Relaxed point defects in NaTaO3 (P4/mbm)

Each is one defect in a periodic cell, named by the atoms that it adds and removes. Nearby atoms may have rearranged, and its site needn't be the most stable one. Unless it was free, the lattice is the bulk crystal's, which may come from another functional.

One interstitial He atom (HeNa4O12Ta4), relaxed in r2SCAN with the lattice free:
21
Lattice="5.5261 -0.0002 3.8906 -0.0002 5.5261 3.8906 -5.5261 0.0002 3.8906" pbc="T T T"
O 1.318 1.403 3.446
Ta 2.746 2.7 3.889
O -4.159 1.355 4.104
O -1.4 1.355 4.103
O 1.366 4.121 4.103
O 2.745 2.296 5.75
Na -0.017 2.738 5.814
Na 5.509 2.738 5.809
O -2.779 3.18 5.75
O -0.459 5.5 5.75
Na -2.78 5.501 6.471
O -1.351 1.404 7.339
O 1.316 4.072 7.339
O 4.174 4.072 7.337
Ta 2.746 2.775 7.78
Ta 0.02 5.501 7.78
Ta 5.472 5.501 7.78
O -1.401 4.122 7.995
He 2.746 5.501 8.485
O 0.424 5.502 9.641
Na -2.78 5.501 9.683

One interstitial H atom (HNa16O48Ta16, charge +1), loosely relaxed in r2SCAN:
81
Lattice="-10.9538 0 0 0 -10.9538 0 -5.4769 -5.4769 7.9098" pbc="T T T"
Ta -5.477 -10.966 0.025
Ta -2.697 -8.257 0.026
Ta -8.183 -8.22 0.026
Ta -10.947 -5.486 0.029
Ta -8.189 -2.764 0.039
Ta -2.708 -2.745 0.028
O -1.619 -6.605 0.105
Ta -5.459 -5.511 0.055
O -7.109 -1.116 0.083
O -9.379 -9.795 0.214
O -9.785 -7.044 0.224
O -3.887 -4.335 0.191
O -4.329 -7.098 0.307
O -9.842 -1.57 0.317
O -4.328 -1.589 0.252
Na -3.007 -11.192 2.027
Na -8.228 -11.014 1.974
O -5.516 -10.681 1.96
O -11.467 -10.644 1.958
H -12.164 -9.933 1.963
O -2.448 -8.612 1.956
Na -5.509 -8.305 2.01
Na -10.784 -8.216 1.992
O -7.906 -8.168 1.963
Na -8.282 -5.529 2.045
Na -2.699 -5.488 1.974
O -5.818 -5.384 1.97
O -10.994 -5.202 1.961
O -8.072 -2.996 1.964
Na -10.966 -2.828 2.011
Na -5.503 -2.845 2.006
O -2.413 -2.71 1.964
O -9.832 -12.517 3.62
O -4.323 -7.087 3.64
O -4.322 -12.538 3.681
O -9.38 -9.789 3.689
O -9.774 -7.036 3.703
O -3.886 -4.327 3.709
O -7.099 -12.069 3.794
O -12.564 -6.607 3.774
Ta -5.452 -5.504 3.915
Ta -13.676 -13.702 3.996
Ta -8.196 -13.693 3.993
Ta -5.478 -10.975 3.982
O -3.872 -9.816 4.045
Ta -13.658 -8.233 4.002
Ta -8.199 -8.227 3.997
Ta -10.948 -5.498 3.98
O -12.552 -12.072 4.133
Ta -10.917 -10.967 4.082
O -9.365 -4.314 4.056
O -6.618 -9.356 4.193
O -7.065 -6.606 4.153
O -12.101 -3.884 4.205
O -6.602 -3.866 4.198
O -12.063 -9.34 4.288
O -14.012 -13.719 5.918
Na -5.42 -13.639 5.919
O -8.375 -13.413 5.916
O -5.444 -11.238 5.915
O -10.584 -11.08 5.946
Na -13.719 -10.94 5.945
O -8.535 -8.245 5.921
Na -5.383 -8.212 5.937
O -13.846 -7.944 5.917
O -10.922 -5.767 5.917
O -5.104 -5.599 5.898
Na -8.241 -5.464 5.924
Na -13.577 -5.449 5.942
Na -10.855 -13.683 5.984
Na -8.114 -10.929 6.021
Na -10.898 -8.17 6.005
O -6.6 -14.829 7.546
O -12.109 -14.845 7.643
O -6.636 -9.371 7.634
O -9.364 -15.286 7.734
O -12.537 -12.092 7.659
O -14.855 -9.783 7.731
O -12.086 -9.357 7.651
O -7.072 -6.607 7.674
Ta -5.444 -5.497 7.78

One interstitial H atom (HNa16O48Ta16, charge -1), loosely relaxed in r2SCAN:
81
Lattice="-10.9538 0 0 0 -10.9538 0 -5.4769 -5.4769 7.9098" pbc="T T T"
O -3.824 -4.4 0.046
O -9.278 -9.864 0.073
O -4.357 -7.122 0.221
O -9.816 -1.631 0.231
O -4.339 -1.616 0.215
O -9.793 -7.089 0.262
O -1.587 -6.624 0.258
O -7.076 -1.132 0.276
Na -2.801 -11.024 1.92
O -7.665 -8.245 1.901
Na -11.291 -8.036 1.89
Na -8.245 -5.531 1.919
Na -11.058 -2.741 1.926
Na -8.366 -11.031 1.965
O -11.078 -10.83 1.993
O -5.377 -10.642 1.965
O -2.696 -8.55 1.982
Na -5.424 -8.245 1.982
Na -2.818 -5.433 1.968
O -5.654 -5.344 1.973
O -10.864 -5.182 1.989
O -8.14 -3.079 1.977
O -2.512 -2.853 1.97
Na -5.599 -2.756 1.951
H -9.598 -8.777 2.588
O -9.845 -12.624 3.701
O -4.345 -12.564 3.711
O -7.058 -12.121 3.713
Ta -8.391 -8.345 3.73
O -12.54 -6.635 3.7
O -4.342 -7.118 3.76
Ta -10.958 -10.946 3.937
Ta -5.507 -10.911 3.915
Ta -2.752 -8.229 3.924
O -9.774 -6.989 3.895
Ta -5.567 -5.516 3.926
Ta -10.967 -5.442 3.943
O -3.866 -4.385 3.907
Ta -2.788 -2.758 3.898
Ta -8.236 -2.747 3.907
O -12.551 -12.101 4.021
O -7.096 -6.648 3.997
O -6.622 -9.384 4.137
O -9.195 -10.08 4.212
O -3.843 -9.848 4.202
O -12.036 -9.334 4.186
O -9.356 -4.328 4.231
O -12.106 -3.885 4.203
O -6.607 -3.879 4.192
Na -5.536 -8.131 5.841
Na -8.263 -5.653 5.844
Na -5.431 -13.667 5.875
O -13.932 -13.61 5.932
Na -10.903 -13.617 5.857
O -8.255 -13.363 5.937
O -5.521 -11.279 5.939
Na -13.655 -11.035 5.893
Na -10.913 -8.156 5.906
O -8.417 -8.146 5.927
O -13.717 -7.9 5.937
O -11.054 -5.794 5.948
O -5.293 -5.643 5.945
Na -13.686 -5.405 5.861
O -10.837 -11.18 5.952
Na -8.114 -10.932 5.998
O -12.04 -14.812 7.609
O -9.299 -15.342 7.674
O -6.557 -14.786 7.714
O -14.777 -9.853 7.695
O -6.575 -9.355 7.688
O -12.026 -9.3 7.696
O -12.603 -12.026 7.815
Ta -8.236 -8.218 7.815
Ta -5.471 -16.403 7.88
Ta -13.671 -13.688 7.887
Ta -8.246 -13.698 7.852
Ta -5.464 -10.956 7.875
Ta -10.967 -10.946 7.87
Ta -13.704 -8.211 7.868
O -7.076 -6.599 7.884
Ta -10.975 -5.469 7.876

One interstitial H atom (HNa16O48Ta16, atomic moments summing to 0.7 μB), loosely relaxed in r2SCAN:
81
Lattice="-10.9538 0 0 0 -10.9538 0 -5.4769 -5.4769 7.9098" pbc="T T T"
O -3.823 -4.39 0.036
O -1.591 -1.125 0.008
O -9.274 -9.863 0.083
O -4.353 -7.113 0.227
O -1.589 -6.627 0.245
O -9.816 -1.629 0.234
O -4.327 -1.612 0.244
O -7.069 -1.142 0.238
O -9.8 -7.091 0.269
Na -2.82 -10.99 1.911
Na -5.477 -8.242 1.948
Na -11.272 -8.045 1.908
Na -8.276 -5.519 1.903
Na -11.035 -2.754 1.914
Na -5.63 -2.742 1.93
Na -8.31 -11.042 1.963
O -11.065 -10.783 2.001
O -5.431 -10.645 1.976
O -2.687 -8.535 1.985
O -7.8 -8.26 1.95
Na -2.812 -5.464 1.955
O -5.642 -5.336 1.981
O -10.906 -5.177 1.986
O -8.134 -3.054 1.979
O -2.502 -2.884 1.973
H -9.444 -8.946 2.427
O -9.85 -12.618 3.723
O -4.356 -12.584 3.695
O -12.551 -6.634 3.739
O -7.082 -12.105 3.757
O -9.809 -7.076 3.752
O -4.365 -7.128 3.754
Ta -10.984 -10.956 3.94
Ta -5.502 -10.93 3.912
Ta -8.267 -8.248 3.879
Ta -2.767 -8.235 3.919
Ta -5.519 -5.483 3.93
Ta -10.976 -5.444 3.924
O -3.842 -4.405 3.924
Ta -8.241 -2.755 3.908
Ta -2.783 -2.755 3.89
O -12.578 -12.095 4.003
O -7.092 -6.629 4.044
O -9.264 -9.953 4.104
O -3.847 -9.864 4.18
O -6.608 -9.369 4.199
O -12.061 -9.343 4.192
O -9.333 -4.372 4.19
O -12.094 -3.884 4.217
O -6.593 -3.872 4.182
Na -5.468 -13.658 5.885
O -13.944 -13.597 5.925
Na -10.876 -13.63 5.882
O -8.277 -13.397 5.937
O -5.498 -11.288 5.938
O -10.813 -11.171 5.944
Na -13.667 -11.007 5.904
Na -8.156 -10.943 5.93
Na -10.929 -8.166 5.892
O -8.422 -8.096 5.932
Na -5.448 -8.13 5.887
O -13.752 -7.923 5.937
O -10.99 -5.803 5.937
Na -8.22 -5.558 5.906
Na -13.678 -5.45 5.87
O -5.292 -5.635 5.951
O -12.053 -14.816 7.626
O -9.307 -15.339 7.716
O -6.566 -14.795 7.708
O -14.78 -9.86 7.723
O -6.582 -9.352 7.663
O -12.035 -9.314 7.692
Ta -13.694 -13.683 7.845
O -12.582 -12.055 7.846
Ta -5.467 -16.399 7.887
Ta -8.245 -13.691 7.861
Ta -5.479 -10.953 7.861
Ta -10.96 -10.94 7.873
Ta -13.71 -8.212 7.865
Ta -8.231 -8.211 7.854
Ta -10.972 -5.472 7.864

N in place of one O atom (NNa16O47Ta16, charge +1, atomic moments summing to 1.4 μB), loosely relaxed in r2SCAN:
80
Lattice="-10.9538 0 0 0 -10.9538 0 -5.4769 -5.4769 7.9098" pbc="T T T"
O -9.278 -9.86 0.002
O -3.768 -9.918 0.004
Ta -8.061 -8.334 0.004
Ta -2.741 -8.24 0.001
N -9.802 -7.069 0.012
O -4.378 -7.141 0.003
Ta -5.47 -5.478 0.002
O -9.307 -4.403 0.009
O -3.797 -4.407 0.002
Ta -8.213 -2.736 -0.001
Ta -2.777 -2.709 0.002
O -4.444 -1.71 0.017
O -9.875 -1.644 0.004
Ta -5.443 -0.043 0
Ta -0.02 -0.004 0
O -10.967 -10.954 1.978
Na -8.248 -11.005 2.007
O -5.471 -10.964 1.979
Na -2.719 -10.941 2.011
O -8.192 -8.238 1.957
Na -5.432 -8.211 2.009
O -2.729 -8.229 1.978
O -10.973 -5.477 1.955
Na -8.204 -5.476 1.978
O -5.472 -5.483 1.974
Na -2.779 -5.514 2.006
Na -5.496 -2.76 2.002
Na -10.945 -2.698 2.008
O -8.21 -2.725 1.974
O -2.743 -2.728 1.981
Na -11.001 -8.27 2.052
O -9.298 -9.877 3.945
O -9.874 -7.143 3.906
O -7.137 -6.566 3.946
O -9.301 -4.401 3.936
O -6.564 -3.829 3.946
Ta -8.218 -2.747 3.949
O -9.871 -12.614 3.953
O -4.4 -12.617 3.977
O -12.612 -12.044 3.97
O -7.134 -12.041 3.969
Ta -10.959 -10.96 3.962
Ta -5.48 -10.959 3.951
O -3.821 -9.881 3.961
O -12.04 -9.306 3.971
O -6.559 -9.301 3.971
Ta -8.217 -8.222 3.96
Ta -2.742 -8.224 3.96
O -4.393 -7.137 3.952
O -12.61 -6.569 3.955
Ta -10.954 -5.488 3.958
Ta -5.481 -5.484 3.951
O -3.825 -4.4 3.956
O -12.043 -3.833 3.968
Ta -2.745 -2.744 3.953
Na -10.905 -13.682 5.901
O -8.217 -13.709 5.933
Na -5.526 -13.735 5.86
Na -13.69 -10.953 5.935
O -10.936 -10.959 5.937
Na -8.265 -10.988 5.902
O -13.701 -8.214 5.937
Na -10.967 -8.234 5.911
O -8.249 -8.191 5.931
Na -5.466 -8.167 5.902
Na -13.721 -5.521 5.901
O -10.918 -5.513 5.929
Na -8.196 -5.462 5.897
O -5.485 -5.481 5.933
O -13.709 -13.697 5.955
O -5.475 -10.961 5.954
O -11.894 -14.764 7.888
O -6.508 -14.727 7.908
O -12.614 -12.05 7.906
O -7.116 -12.021 7.904
Ta -5.59 -10.805 7.905
O -12.037 -9.303 7.908
O -6.545 -9.16 7.897
O -12.618 -6.539 7.904
O -7.175 -6.511 7.909

N in place of one O atom (NNa16O47Ta16, charge +3), loosely relaxed in r2SCAN:
80
Lattice="-10.9538 0 0 0 -10.9538 0 -5.4769 -5.4769 7.9098" pbc="T T T"
O -9.384 -9.823 0.141
O -3.875 -9.823 0.125
Ta -5.418 -5.546 0.073
O -9.795 -7.008 0.19
O -3.866 -4.348 0.205
O -9.444 -4.136 0.193
O -4.362 -1.602 0.188
O -4.371 -7.109 0.41
O -10.318 -1.052 1.296
N -10.939 -11.081 1.902
O -7.964 -8.181 1.941
O -2.459 -2.711 1.939
Na -2.918 -11.057 2.001
Na -8.056 -10.928 1.975
O -5.684 -10.855 1.977
Na -5.533 -8.396 2.013
O -2.389 -8.347 1.973
Na -10.936 -8.176 1.958
Na -8.3 -5.59 1.987
Na -2.673 -5.53 1.988
O -11.195 -5.39 1.979
O -5.853 -5.301 1.962
O -7.926 -2.763 1.967
Na -5.409 -2.813 2.009
Na -10.982 -3.062 2.152
O -9.401 -9.851 3.639
O -4.334 -7.093 3.619
O -4.331 -12.55 3.726
O -9.84 -7.103 3.738
O -3.888 -4.338 3.714
O -9.828 -12.616 3.816
O -9.349 -4.373 3.843
Ta -5.487 -10.973 3.935
O -3.881 -9.818 3.885
Ta -8.221 -8.223 3.939
Ta -2.731 -8.231 3.884
Ta -10.97 -5.511 3.937
Ta -5.488 -5.49 3.866
Ta -8.208 -2.758 3.91
Ta -2.739 -2.762 3.936
O -12.538 -12.059 3.98
O -7.07 -12.118 4.133
O -6.657 -9.386 4.124
O -12.579 -6.625 4.094
O -7.084 -6.635 4.098
Ta -10.913 -10.989 4.173
O -12.068 -9.404 4.216
O -12.094 -3.881 4.152
O -6.612 -3.92 4.277
Na -5.463 -13.453 5.805
Na -13.782 -10.977 5.836
Na -5.425 -8.276 5.78
Na -10.869 -8.071 5.839
Na -8.347 -5.435 5.83
Na -10.911 -13.751 5.886
O -13.948 -13.667 5.893
O -5.252 -11.036 5.94
Na -8.101 -10.867 5.933
O -8.507 -8.255 5.901
O -5.064 -5.723 5.861
O -10.776 -5.603 5.938
Na -13.609 -5.429 5.88
O -8.522 -13.645 5.971
O -10.553 -11.144 6.016
O -13.972 -8.14 5.974
O -6.567 -14.687 7.526
O -11.974 -9.328 7.548
O -6.623 -9.311 7.641
Ta -5.572 -5.275 7.598
O -12.099 -14.811 7.687
O -12.564 -12.035 7.706
O -7.056 -6.522 7.729
O -7.136 -12.028 7.822
Ta -13.474 -8.333 7.836
Ta -13.668 -13.664 7.89
Ta -8.272 -13.651 7.868
Ta -5.493 -10.932 7.892
Ta -8.211 -8.221 7.904
O -12.696 -6.545 7.851
Ta -10.961 -5.482 7.893

N in place of one O atom (NNa16O47Ta16, atomic moments summing to 0.7 μB), loosely relaxed in r2SCAN:
80
Lattice="-10.9538 0 0 0 -10.9538 0 -5.4769 -5.4769 7.9098" pbc="T T T"
Ta -10.95 -5.487 0
Ta -5.474 -5.477 0.014
Ta -8.204 -2.744 0.017
Ta -2.729 -2.73 0
Ta -5.481 -0.006 0.003
O -9.318 -9.84 0.123
O -3.856 -9.84 0.199
O -6.586 -9.328 0.211
O -1.112 -9.341 0.225
O -9.337 -4.358 0.212
O -3.861 -4.343 0.249
O -1.124 -3.865 0.21
O -6.605 -3.849 0.241
N -11.034 -11.184 1.976
O -5.541 -11.244 1.975
Na -2.674 -10.962 1.979
Na -8.159 -10.944 1.977
Na -10.832 -8.216 1.982
Na -5.389 -8.208 1.981
O -8.31 -7.966 1.974
O -2.806 -7.94 1.973
O -11.013 -5.774 1.974
O -5.54 -5.796 1.973
Na -8.124 -5.523 1.978
Na -2.626 -5.483 1.975
Na -10.871 -2.791 1.979
Na -5.333 -2.738 1.978
O -8.292 -2.432 1.978
O -2.748 -2.404 1.975
O -3.854 -9.845 3.746
O -12.07 -9.346 3.73
O -6.584 -9.326 3.741
O -9.335 -4.362 3.737
O -3.857 -4.35 3.698
O -12.072 -3.86 3.74
O -6.599 -3.845 3.705
O -9.316 -9.845 3.823
Ta -5.476 -5.473 3.941
Ta -8.205 -2.747 3.95
Ta -13.685 -13.687 3.958
Ta -10.96 -10.959 4.01
Ta -5.482 -10.959 3.955
Ta -8.212 -8.228 3.965
Ta -2.752 -8.216 3.958
Ta -10.953 -5.486 3.956
O -9.864 -12.583 4.136
O -4.372 -12.586 4.149
O -7.104 -6.589 4.148
O -7.114 -12.062 4.169
O -9.836 -7.101 4.17
O -4.361 -7.107 4.16
O -12.578 -6.6 4.155
O -12.586 -12.071 4.251
O -13.625 -13.99 5.921
O -8.147 -13.989 5.922
Na -11.069 -13.708 5.928
Na -5.561 -13.701 5.928
Na -8.309 -10.929 5.946
O -5.416 -10.667 5.929
O -13.638 -8.494 5.938
O -8.146 -8.512 5.938
Na -11.04 -8.222 5.934
Na -5.583 -8.229 5.94
Na -13.78 -5.455 5.923
Na -8.332 -5.473 5.9
O -10.899 -5.193 5.93
O -5.407 -5.155 5.869
Na -13.801 -10.94 5.963
O -10.887 -10.629 5.989
O -7.105 -6.594 7.605
O -15.304 -12.569 7.686
O -9.826 -12.573 7.687
O -12.574 -12.07 7.706
O -7.094 -12.08 7.694
O -15.336 -7.097 7.746
O -9.841 -7.101 7.706
O -12.586 -6.587 7.695
Ta -13.69 -13.704 7.902
Ta -8.224 -13.693 7.909
Ta -5.487 -5.477 7.858

N in place of one O atom (NNa16O47Ta16, charge +2, atomic moments summing to 0.7 μB), loosely relaxed in r2SCAN:
80
Lattice="-10.9538 0 0 0 -10.9538 0 -5.4769 -5.4769 7.9098" pbc="T T T"
Ta -8.086 -8.29 0.028
Ta -2.765 -8.231 0.012
Ta -5.484 -5.481 0.008
Ta -5.443 -10.983 0.097
N -9.797 -6.913 0.135
O -1.656 -6.547 0.1
O -1.118 -9.284 0.187
O -6.654 -3.874 0.171
O -7.079 -1.103 0.204
O -1.647 -1.087 0.234
O -7.093 -6.601 0.278
O -6.52 -9.346 0.353
O -1.156 -3.823 0.495
O -10.113 -6.266 1.315
O -3.03 -8.283 1.941
O -8.536 -2.78 1.913
O -5.066 -11.122 1.975
O -10.699 -10.986 1.993
Na -8.286 -10.893 1.983
Na -2.675 -10.849 2.037
O -8.479 -8.333 2.046
Na -5.44 -8.04 2.038
O -5.203 -5.513 1.992
Na -8.078 -5.352 2.05
Na -2.779 -5.358 1.966
Na -5.524 -2.702 1.962
O -3.117 -2.708 2.021
Na -10.948 -8.307 2.069
Na -10.947 -2.541 2.073
O -12.436 -6.637 3.534
O -7.068 -12.118 3.654
O -6.591 -9.366 3.701
O -12.121 -3.923 3.688
O -6.642 -3.895 3.703
O -12.547 -12.114 3.81
O -12.104 -9.376 3.766
O -7.056 -6.636 3.824
Ta -5.47 -10.946 3.898
Ta -8.216 -8.226 3.942
O -9.417 -4.384 3.935
Ta -8.217 -2.735 3.935
Ta -2.777 -2.728 3.919
Ta -10.952 -10.956 3.966
Ta -13.666 -8.193 3.955
Ta -5.469 -5.458 3.954
O -9.82 -12.562 4.145
O -3.879 -9.787 4.14
O -4.289 -7.032 4.13
O -9.36 -9.813 4.228
Ta -11.007 -5.482 4.189
O -3.885 -4.319 4.231
O -4.338 -12.523 4.297
O -9.805 -7.049 4.273
Na -5.447 -8.168 5.815
Na -5.52 -13.841 5.918
Na -10.97 -13.666 5.932
O -7.98 -13.69 5.873
Na -8.345 -11.097 5.906
Na -13.65 -11.033 5.892
O -5.911 -10.845 5.855
Na -10.965 -8.418 5.944
O -13.364 -8.058 5.88
Na -8.153 -5.549 5.898
O -5.766 -5.39 5.942
O -13.414 -13.626 6.016
O -11.23 -10.913 5.954
O -7.838 -8.235 5.995
Na -13.826 -5.573 6.015
O -11.367 -5.321 5.979
O -14.943 -9.716 7.519
O -9.344 -15.324 7.644
O -9.85 -7.099 7.601
O -14.854 -15.216 7.75
O -9.843 -12.563 7.693
Ta -5.662 -10.777 7.707
O -15.29 -7.002 7.662
O -9.348 -9.809 7.762
Ta -5.511 -16.414 7.907
Ta -13.716 -8.202 7.899
Ta -8.25 -8.176 7.885
